Relaxed crystal structures

Na3WN3 (Cmc21), relaxed in r2SCAN:
{"group": "Cmc2_1", "cell": {"a": 10.819, "b": 6.463, "c": 6.162}, "sites": [["W", "4a", 0, 0.1618, 0.25], ["N", "4a", 0, 0.0621, 0.953], ["N", "8b", 0.1357, 0.3204, 0.2994], ["Na", "4a", 0, 0.3688, 0.7184], ["Na", "8b", 0.2415, -0.0485, 0.012]]}

Na3WN3 (Pc), relaxed in r2SCAN:
{"group": "Pc", "cell": {"a": 5.991, "b": 6.741, "c": 6.223, "beta": 120.27}, "sites": [["W", "2a", 0, 0.1567, 0.25], ["N", "2a", -0.0505, 0.0422, 0.943], ["N", "2a", 0.3319, 0.2473, 0.4282], ["N", "2a", 0.7595, 0.3457, 0.1888], ["Na", "2a", -0.173, 0.3133, 0.6423], ["Na", "2a", 0.4757, 0.0526, 0.1931], ["Na", "2a", 0.4464, 0.5343, 0.2657]]}

Na3WN3 (Aem2), relaxed in r2SCAN:
{"group": "Aem2", "cell": {"a": 6.516, "b": 10.974, "c": 6.05}, "sites": [["W", "4c", 0.1472, 0.25, 0.25], ["N", "4c", 0.0901, 0.25, 0.9351], ["N", "8d", 0.2978, 0.1157, 0.3169], ["Na", "4c", 0.3839, 0.25, 0.7069], ["Na", "4a", 0, 0, -0.0067], ["Na", "4b", 0.5, 0, 0.0612]]}

Na3ReN3 (Cmcm), relaxed in r2SCAN:
{"group": "Cmcm", "cell": {"a": 10.843, "b": 6.301, "c": 6.224}, "sites": [["Na", "4c", 0, 0.3354, 0.25], ["Na", "8e", 0.232, 0, 0], ["Re", "4c", 0, 0.8243, 0.25], ["N", "4a", 0, 0, 0], ["N", "8g", 0.1401, 0.6726, 0.25]]}

Na3OsN3 (Cmc21), relaxed in r2SCAN:
{"group": "Cmc2_1", "cell": {"a": 10.855, "b": 6.478, "c": 5.92}, "sites": [["Os", "4a", 0, 0.1684, 0.25], ["N", "4a", 0, 0.0689, 0.9452], ["N", "8b", 0.1396, 0.3113, 0.3099], ["Na", "4a", 0, 0.3687, 0.7153], ["Na", "8b", 0.2328, 0.9682, 0.0288]]}

K3ReN3 (Cmcm), relaxed in r2SCAN:
{"group": "Cmcm", "cell": {"a": 12.193, "b": 6.987, "c": 6.379}, "sites": [["K", "4c", 0, 0.348, 0.25], ["K", "8e", 0.2337, 0, 0], ["Re", "4c", 0, 0.8471, 0.25], ["N", "4a", 0, 0, 0], ["N", "8g", 0.124, 0.7072, 0.25]]}
